Relaxed structures from a DFT study of randomly placed Ta atoms on Al sites in Al3Ta (I4/mmm); D022 structure, 6.2 per 100 lattice sites, or 8% of the Al sites

They can include metastable forms, forms that only their symmetry keeps from distorting, and reference structures, such as a clean host or a free molecule. Many lattices were held, and may come from another functional. Learned potentials proposed many of the starting structures, and made any amorphous part.

A periodic cell (132 Al and 60 Ta atoms), relaxed in PBEsol with the lattice free:
192
Lattice="-7.752 7.7391 -8.4773 3.891 11.6195 8.4735 11.6429 3.8853 -8.4766" pbc="T T T"
Al 1.974 11.64 -14.833
Al 7.773 7.745 -12.67
Ta 2.007 9.68 -12.705
Ta 5.844 9.672 -12.667
Al 3.915 11.639 -12.709
Ta 5.854 13.576 -12.735
Ta 5.781 17.408 -12.671
Al 1.983 7.734 -10.624
Ta 5.835 7.76 -10.584
Ta 0.027 9.71 -10.644
Al 3.902 9.746 -10.57
Al 7.81 9.719 -10.604
Al 1.982 11.682 -10.628
Al 5.89 11.656 -10.574
Al 3.91 13.567 -10.618
Al 7.806 13.562 -10.573
Al 1.953 15.472 -10.594
Al 5.868 15.474 -10.565
Al 3.864 17.416 -10.549
Ta 0.009 11.616 -8.556
Al 5.858 5.846 -8.479
Al 9.705 5.82 -8.496
Ta 0.081 7.779 -8.53
Ta 3.94 7.801 -8.499
Ta 7.762 7.769 -8.505
Al -1.936 9.67 -8.515
Al 1.969 9.72 -8.543
Al 5.865 9.72 -8.493
Al 9.713 9.705 -8.487
Ta 7.815 11.636 -8.477
Ta -0.016 15.446 -8.491
Ta 7.836 15.48 -8.477
Ta 5.842 17.418 -8.46
Ta 7.807 19.398 -8.497
Al 5.834 21.307 -8.46
Al 1.987 5.818 -8.445
Ta -3.95 7.77 -8.416
Ta 3.923 11.667 -8.447
Al 1.942 13.542 -8.446
Al 5.866 13.572 -8.402
Ta 3.862 15.426 -8.447
Al 1.947 17.398 -8.438
Al -3.882 5.774 -6.359
Al 0.021 5.809 -6.405
Al 11.635 5.833 -6.379
Al 3.926 5.86 -6.356
Al -1.93 7.744 -6.406
Al 1.973 7.79 -6.398
Al 9.716 7.769 -6.372
Ta -3.881 9.71 -6.37
Al 0.02 9.683 -6.395
Al 11.637 9.7 -6.355
Al -1.902 11.629 -6.375
Al 1.919 11.575 -6.37
Al 5.889 11.616 -6.359
Al -0.003 13.541 -6.397
Al 7.826 13.555 -6.367
Al 1.925 15.491 -6.382
Al 5.853 15.473 -6.373
Al 9.733 15.502 -6.353
Al 3.887 17.424 -6.365
Al 7.802 17.445 -6.381
Al 5.839 19.377 -6.369
Al 9.719 19.361 -6.377
Al 7.78 21.283 -6.355
Al 5.815 3.908 -6.317
Al 7.763 5.847 -6.334
Al -5.842 7.726 -6.339
Al 5.845 7.788 -6.317
Al 3.912 9.736 -6.332
Al 7.79 9.727 -6.346
Al 9.732 11.635 -6.348
Al -3.886 13.526 -6.307
Ta 3.876 13.51 -6.329
Al -1.92 15.468 -6.341
Al 3.897 21.303 -6.334
Al -0.007 3.869 -4.309
Al 3.865 3.873 -4.285
Ta 7.782 3.905 -4.259
Ta -1.924 5.811 -4.267
Ta 1.951 5.8 -4.275
Ta 9.759 5.868 -4.262
Al -3.865 7.744 -4.289
Al 0.01 7.738 -4.285
Ta -1.941 9.662 -4.296
Al -3.864 11.625 -4.256
Al 0.01 11.589 -4.273
Ta 1.917 13.552 -4.286
Ta 5.869 13.577 -4.261
Al 3.894 15.484 -4.284
Ta 5.851 17.424 -4.275
Ta 5.791 1.955 -4.205
Ta 5.789 5.886 -4.212
Al 3.874 7.765 -4.242
Al 7.781 7.763 -4.226
Al 11.651 7.762 -4.237
Ta 1.932 9.661 -4.248
Ta 5.841 9.694 -4.186
Ta 9.733 9.685 -4.245
Al 3.902 11.637 -4.212
Al 7.788 11.628 -4.168
Al 11.653 11.636 -4.213
Ta -1.884 13.514 -4.237
Ta 9.733 13.578 -4.245
Al -0.003 15.487 -4.246
Al 7.79 15.501 -4.218
Al 11.649 15.512 -4.236
Ta -1.906 17.429 -4.213
Ta 1.934 17.42 -4.232
Ta 9.709 17.442 -4.208
Al 3.879 19.38 -4.238
Al 7.789 19.355 -4.2
Al -1.925 3.874 -2.158
Al 5.776 3.896 -2.154
Al 7.756 5.852 -2.166
Al -0.026 1.948 -2.127
Al 3.837 1.953 -2.111
Al 1.909 3.867 -2.11
Al -0.009 5.796 -2.141
Al 3.869 5.817 -2.1
Al -1.927 7.735 -2.138
Al 1.932 7.733 -2.128
Al 5.806 7.748 -2.092
Al 3.849 9.641 -2.114
Al 0.01 9.673 -2.14
Al 7.803 9.67 -2.113
Al -1.925 11.616 -2.129
Al 1.943 11.599 -2.148
Ta 5.805 11.615 -2.1
Al 9.725 11.64 -2.143
Al 13.578 11.64 -2.11
Al -3.856 13.549 -2.127
Al 0.014 13.539 -2.135
Al 3.871 13.567 -2.117
Al 7.785 13.564 -2.118
Al 11.638 13.582 -2.109
Al -1.91 15.483 -2.143
Al 1.966 15.478 -2.118
Al 5.829 15.496 -2.13
Al 9.731 15.475 -2.08
Al 13.59 15.501 -2.111
Al -0.023 17.443 -2.094
Al 3.937 17.449 -2.125
Al 7.756 17.415 -2.114
Al 11.682 17.409 -2.118
Al 1.943 19.39 -2.083
Al 1.899 1.958 0.038
Ta -0.031 3.892 -0.021
Al 1.915 5.809 0.003
Al 5.804 5.805 -0.008
Ta 0.015 7.737 -0.01
Al 5.8 9.646 -0.041
Al -1.903 9.673 -0.012
Al 1.927 9.662 -0.009
Ta 0.012 11.614 -0.019
Ta 3.855 11.567 -0.042
Ta 7.758 11.555 -0.032
Ta 11.61 11.667 0.027
Al -1.926 13.543 -0.01
Al 1.95 13.545 -0.016
Al 5.863 13.523 0.017
Ta -0.013 15.45 -0.013
Ta 3.926 15.476 0.016
Ta 11.672 15.517 0.03
Ta 15.51 15.49 0.005
Ta 7.83 15.551 0.007
Al -1.936 17.418 0.016
Ta 1.949 17.432 -0.033
Ta 3.845 3.894 0.054
Ta 3.852 7.721 0.054
Al 9.692 13.569 0.102
Al 1.89 3.91 2.125
Al 7.722 9.648 2.108
Al 0.008 9.683 2.113
Al 3.884 9.676 2.139
Al 1.93 11.611 2.097
Al 5.803 11.587 2.127
Ta 9.653 11.621 2.139
Al 3.876 13.528 2.099
Ta 7.753 13.548 2.118
Al 0.02 13.558 2.11
Ta 5.903 15.434 2.102
Al 1.945 15.467 2.101
Al 1.906 7.741 2.153
Ta 3.884 7.735 4.229
Ta 1.911 9.715 4.237
Al 3.867 11.598 4.222
Al 7.755 11.627 4.199
Ta 1.941 13.542 4.221
Ta 5.767 13.534 4.248
Al 3.882 9.697 6.337
Al 5.8 11.638 6.36

A periodic cell (132 Al and 60 Ta atoms), relaxed in PBEsol with the lattice free:
192
Lattice="1.9424 -5.8115 12.7128 -13.5442 1.9326 4.2276 -5.8179 -13.5776 -4.2471" pbc="T T T"
Al -7.762 -13.554 -2.135
Al -9.7 -11.61 -2.132
Al -5.832 -11.613 -2.137
Al -3.923 -9.678 -2.103
Ta -11.65 -7.762 -0.05
Ta -7.84 -7.773 -0.058
Al -9.729 -13.556 -0.017
Al -5.832 -13.545 0.013
Ta -11.626 -11.597 -0.014
Ta -7.773 -11.628 0.012
Ta -3.877 -11.621 0.013
Ta -15.473 -11.496 -0.002
Al -13.547 -9.651 -0.025
Al -9.721 -9.694 -0.011
Al -5.839 -9.668 0.046
Ta -3.856 -7.752 0
Al -9.72 -5.85 0.014
Ta -3.827 -3.927 0.007
Al -1.925 -1.93 -0.044
Al -5.811 -5.869 0.082
Al -5.831 -15.495 2.064
Al -15.468 -13.56 2.072
Al -11.633 -13.579 2.064
Al -7.786 -13.577 2.115
Al -17.431 -11.582 2.072
Al -13.559 -11.596 2.09
Al -9.73 -11.631 2.145
Ta -5.844 -11.556 2.104
Al -15.504 -9.656 2.115
Al -11.651 -9.686 2.106
Al -7.831 -9.666 2.142
Al -3.807 -9.682 2.117
Al -9.767 -7.787 2.102
Al -13.559 -7.745 2.089
Ta -7.728 -5.944 2.101
Al -15.509 -5.823 2.094
Al -11.644 -5.836 2.09
Al -3.832 -5.835 2.127
Al -13.55 -3.927 2.092
Al -9.692 -3.94 2.118
Al -5.793 -3.919 2.085
Al -1.953 -3.881 2.146
Al -11.597 -2.011 2.14
Al -7.741 -1.969 2.135
Al -3.862 -1.93 2.08
Al -0.026 -1.898 2.108
Al -5.819 0.014 2.121
Ta -5.807 -7.783 2.153
Al -7.773 -15.522 4.186
Ta -13.547 -13.566 4.196
Ta -9.729 -13.599 4.206
Ta -5.795 -13.606 4.17
Ta -17.378 -13.528 4.158
Al -3.865 -11.654 4.165
Al -15.469 -11.62 4.201
Al -11.642 -11.634 4.224
Ta -13.569 -9.691 4.223
Ta -5.734 -9.679 4.219
Al -15.483 -7.76 4.229
Al -11.647 -7.765 4.237
Al -7.731 -7.782 4.196
Al -3.837 -7.763 4.222
Ta -13.562 -5.859 4.222
Ta -9.667 -5.878 4.218
Ta -5.742 -5.811 4.25
Al -7.708 -3.96 4.199
Al -15.475 -3.923 4.237
Al -3.835 -3.882 4.214
Ta -0.022 -3.839 4.243
Ta -13.588 -2.014 4.222
Ta -5.79 -1.969 4.208
Ta -1.996 -1.873 4.206
Ta -11.536 0.008 4.244
Ta -7.812 0.011 4.232
Ta -7.747 -11.621 4.252
Ta -9.765 -9.675 4.251
Ta -1.931 -5.878 4.271
Al -11.628 -3.931 4.301
Ta -9.66 -2.073 4.27
Al -7.751 -17.441 6.324
Al -3.921 -17.439 6.3
Al -13.532 -15.497 6.318
Al -9.684 -15.519 6.328
Al -5.825 -15.501 6.285
Al -15.461 -13.577 6.285
Al -11.612 -13.583 6.327
Al -7.761 -13.586 6.307
Al -3.888 -13.54 6.33
Al -17.407 -11.659 6.315
Al -13.533 -11.656 6.333
Al -9.703 -11.634 6.317
Al -5.781 -11.632 6.324
Al -7.739 -9.682 6.333
Al -5.789 -3.887 6.347
Al -1.958 -3.885 6.334
Al -7.714 -1.975 6.327
Al -3.884 -1.94 6.337
Al -1.931 -11.622 6.377
Al -15.462 -9.706 6.368
Al -11.637 -9.696 6.354
Al -3.831 -9.688 6.377
Al -13.554 -7.778 6.361
Al -9.665 -7.789 6.37
Al -5.764 -7.775 6.38
Al -1.925 -7.77 6.399
Al -11.624 -5.863 6.373
Al -15.46 -5.843 6.372
Al -7.699 -5.846 6.383
Al -3.845 -5.844 6.38
Al -13.567 -3.923 6.374
Al -9.647 -3.921 6.398
Ta -11.636 -1.94 6.355
Ta -3.904 -19.334 8.444
Al -5.818 -17.41 8.445
Ta -15.488 -15.483 8.446
Ta -11.595 -15.516 8.447
Ta -7.742 -15.496 8.429
Ta -3.875 -15.489 8.416
Al -17.413 -13.58 8.437
Al -9.672 -13.567 8.426
Al -5.815 -13.555 8.439
Al -1.945 -13.555 8.424
Ta -11.595 -11.63 8.434
Ta -7.742 -11.634 8.414
Ta -0.009 -3.864 8.413
Al -9.673 -1.945 8.388
Al -9.683 -17.441 8.47
Al -13.526 -13.578 8.479
Ta -15.458 -11.657 8.488
Ta -3.876 -11.622 8.469
Al -13.54 -9.716 8.485
Al -9.669 -9.694 8.456
Al -5.773 -9.72 8.478
Al -1.924 -9.694 8.516
Ta -15.459 -7.781 8.5
Ta -11.649 -7.792 8.482
Ta -7.654 -7.824 8.493
Ta -3.854 -7.757 8.538
Al -13.554 -5.86 8.492
Ta -9.612 -5.878 8.481
Al -5.791 -5.827 8.477
Al -1.926 -5.813 8.484
Ta -11.62 -3.92 8.451
Ta -3.861 -3.894 8.476
Ta -7.686 -3.85 8.484
Al -5.796 -1.939 8.452
Al -13.51 -15.499 10.547
Al -11.59 -13.557 10.533
Al -7.769 -13.554 10.543
Al -11.6 -1.92 10.54
Al -11.612 -17.403 10.596
Al -9.672 -15.492 10.551
Al -5.806 -15.488 10.576
Ta -15.485 -13.57 10.56
Al -3.862 -13.543 10.571
Al -5.82 -11.652 10.566
Al -13.518 -11.609 10.572
Al -9.678 -11.632 10.552
Al -1.934 -11.634 10.592
Al -11.609 -9.695 10.588
Al -7.736 -9.735 10.588
Al -3.857 -9.737 10.644
Al -13.524 -7.778 10.614
Al -9.669 -7.792 10.585
Al -5.804 -7.775 10.646
Al -1.92 -7.755 10.637
Al -11.596 -5.834 10.564
Al -7.711 -5.824 10.597
Al -3.869 -5.792 10.63
Al -0.018 -5.775 10.584
Al -13.532 -3.89 10.578
Al -9.669 -3.861 10.555
Al -5.801 -3.869 10.598
Ta -13.566 -13.553 12.647
Al -15.506 -15.46 12.679
Al -11.613 -11.629 12.668
Ta -5.825 -9.767 12.746
Ta -13.539 -9.707 12.707
Ta -9.68 -9.709 12.682
Ta -3.857 -7.747 12.727
Ta -9.66 -5.824 12.744
Ta -5.856 -5.779 12.742
Ta -1.908 -5.748 12.721
Al -11.6 -3.876 12.74
Al -7.742 -3.846 12.713
Al -11.599 -7.755 12.778
Al -7.735 -7.783 12.759
Ta -13.52 -5.813 12.758
Al -13.535 -7.787 14.835
Ta -11.55 -5.798 14.868
Al -7.738 -5.807 14.866
Al -9.638 -3.808 14.858

A periodic cell (132 Al and 60 Ta atoms), relaxed in PBEsol with the lattice free:
192
Lattice="-1.9309 -13.5561 -4.2504 13.5547 -1.9414 -4.2524 5.8063 -5.8085 12.7409" pbc="T T T"
Ta 11.61 -15.469 -8.45
Al 7.778 -13.561 -6.373
Al 9.696 -15.485 -6.318
Al 11.589 -13.541 -6.338
Al 9.67 -11.655 -6.334
Ta 11.632 -9.698 -6.283
Al 7.74 -15.511 -4.31
Al 11.621 -15.489 -4.278
Ta 5.83 -13.604 -4.276
Al 3.872 -11.652 -4.285
Al 7.713 -11.668 -4.294
Ta 9.654 -9.752 -4.252
Ta 5.799 -9.716 -4.283
Al 7.753 -7.751 -4.28
Ta 9.767 -5.772 -4.277
Ta 1.924 -13.617 -4.219
Ta 9.661 -13.582 -4.212
Al 11.633 -11.675 -4.248
Al 11.682 -7.793 -4.206
Ta 13.552 -5.802 -4.215
Al 11.654 -3.835 -4.243
Ta 7.749 -5.748 -2.272
Ta 11.682 -9.699 -2.196
Al 5.729 -3.876 -2.161
Ta 7.726 -1.958 -2.207
Al 11.615 -17.382 -2.135
Al 5.817 -15.51 -2.121
Al 9.671 -15.493 -2.117
Al 13.571 -15.497 -2.109
Al 3.896 -13.576 -2.108
Al 7.758 -13.562 -2.109
Al 11.615 -13.603 -2.134
Ta 0.002 -13.521 -2.13
Al 9.682 -11.656 -2.122
Al 13.598 -11.702 -2.139
Al 1.991 -11.617 -2.12
Al 5.819 -11.647 -2.114
Al 0.037 -9.734 -2.141
Al 3.898 -9.724 -2.135
Al 7.737 -9.726 -2.141
Al 1.971 -7.754 -2.135
Al 5.806 -7.771 -2.14
Al 9.686 -7.758 -2.143
Al 3.848 -5.823 -2.121
Al 11.616 -5.747 -2.103
Al 9.737 -3.854 -2.137
Al 13.536 -3.875 -2.088
Ta 13.489 -7.771 -2.047
Ta 11.62 -11.659 -0.059
Al 9.693 -9.69 -0.081
Al 13.527 -9.704 -0.067
Al 5.806 -5.814 -0.106
Al 9.637 -5.767 -0.072
Ta 7.728 -3.885 -0.057
Al 5.8 -1.979 -0.065
Ta 15.501 -19.34 0.032
Al 9.703 -17.411 -0.009
Al 13.554 -17.423 -0.003
Ta 3.899 -15.495 0.014
Ta 7.743 -15.494 0.004
Ta 11.629 -15.484 0.004
Ta 15.491 -15.509 0.014
Ta 0.021 -15.443 -0.028
Al 1.971 -13.566 -0.049
Al 5.83 -13.56 0.006
Al 9.675 -13.563 -0.011
Al 13.57 -13.579 -0.009
Ta 0.041 -11.677 -0.021
Ta 3.909 -11.637 0.001
Ta 7.738 -11.616 0.009
Al 2.001 -9.743 -0.003
Al 5.816 -9.683 -0.009
Ta 0.099 -7.845 -0.038
Ta 3.883 -7.759 -0.004
Ta 7.735 -7.724 -0.035
Ta 11.539 -7.66 0.041
Al 13.549 -5.773 0.012
Ta 3.847 -3.879 -0.012
Ta 11.602 -3.845 0.035
Al 1.921 -5.819 0.083
Al 1.906 -1.937 0.056
Ta 13.573 -7.775 1.999
Al 13.539 -19.366 2.116
Al 7.757 -17.402 2.115
Al 11.612 -17.413 2.102
Al 15.465 -17.399 2.143
Al 1.955 -15.466 2.138
Al 5.833 -15.47 2.136
Al 9.692 -15.461 2.11
Al 13.534 -15.478 2.135
Al 3.889 -13.569 2.132
Al 7.75 -13.556 2.12
Al 15.48 -13.574 2.138
Al 11.62 -13.54 2.108
Al 1.976 -11.665 2.129
Al 5.805 -11.629 2.123
Al 9.682 -11.61 2.102
Al 13.565 -11.619 2.077
Al 3.877 -9.693 2.125
Al 7.751 -9.696 2.114
Al 11.601 -9.72 2.104
Al 15.515 -9.743 2.091
Al 1.937 -7.784 2.129
Al 5.792 -7.734 2.114
Al 9.675 -7.729 2.137
Al 3.874 -5.817 2.113
Al 7.74 -5.78 2.132
Al 11.614 -5.774 2.122
Al 15.502 -5.765 2.111
Al 1.926 -3.865 2.118
Al 5.786 -3.871 2.123
Al 9.696 -3.866 2.132
Al 3.891 -1.959 2.122
Al 11.64 -7.748 4.128
Ta 5.81 -13.546 4.245
Ta 9.686 -13.526 4.203
Al 7.746 -11.631 4.216
Ta 1.966 -9.738 4.243
Ta 9.688 -9.722 4.231
Ta 13.572 -9.678 4.213
Ta 7.717 -7.743 4.22
Al 15.497 -7.74 4.157
Ta 1.979 -5.818 4.243
Ta 13.571 -5.811 4.195
Al 11.599 -19.37 4.271
Al 15.49 -19.332 4.275
Ta 5.827 -17.392 4.291
Ta 9.66 -17.4 4.257
Ta 13.528 -17.425 4.26
Ta 17.404 -17.393 4.294
Al 3.88 -15.47 4.281
Al 7.745 -15.461 4.315
Al 11.608 -15.479 4.29
Al 15.473 -15.488 4.344
Ta 17.428 -13.6 4.295
Ta 13.552 -13.529 4.272
Al 3.861 -11.653 4.268
Al 11.648 -11.607 4.296
Al 15.491 -11.617 4.329
Ta 5.771 -9.743 4.264
Al 3.901 -7.78 4.271
Ta 9.711 -5.761 4.255
Ta 5.764 -5.746 4.273
Al 7.752 -3.86 4.258
Al 3.874 -3.823 4.252
Al 9.694 -15.411 6.343
Al 7.74 -13.535 6.335
Al 11.622 -13.543 6.342
Al 9.674 -11.628 6.337
Al 7.757 -9.719 6.326
Al 11.614 -9.643 6.345
Al 15.525 -9.62 6.349
Ta 5.819 -7.74 6.342
Al 9.687 -7.744 6.3
Al 13.561 -7.732 6.346
Al 7.775 -5.768 6.35
Al 11.626 -5.822 6.346
Al 9.602 -19.452 6.366
Ta 11.51 -17.513 6.368
Al 3.877 -17.388 6.408
Ta 7.801 -17.414 6.408
Al 13.523 -15.522 6.37
Al 5.805 -15.444 6.38
Al 3.861 -13.557 6.382
Al 15.477 -13.561 6.392
Al 5.813 -11.66 6.388
Al 17.467 -11.637 6.381
Al 3.856 -9.729 6.39
Al 17.454 -7.718 6.368
Al 3.862 -5.76 6.39
Al 5.814 -3.833 6.417
Ta 13.578 -11.574 6.481
Al 5.814 -9.703 8.441
Al 9.643 -9.682 8.444
Ta 7.722 -7.765 8.444
Al 5.837 -17.43 8.493
Ta 7.76 -15.483 8.451
Al 9.663 -13.585 8.475
Ta 11.534 -11.658 8.473
Ta 7.766 -11.638 8.477
Al 13.541 -9.638 8.469
Ta 3.924 -7.734 8.473
Ta 11.539 -7.729 8.463
Ta 15.533 -7.705 8.5
Al 5.82 -5.792 8.474
Al 9.646 -5.785 8.53
Al 5.801 -13.552 8.567
Al 5.85 -11.618 10.627
Al 7.719 -9.725 10.617
Al 9.599 -7.785 10.608
Al 5.836 -7.747 10.631
Al 7.705 -5.795 10.618
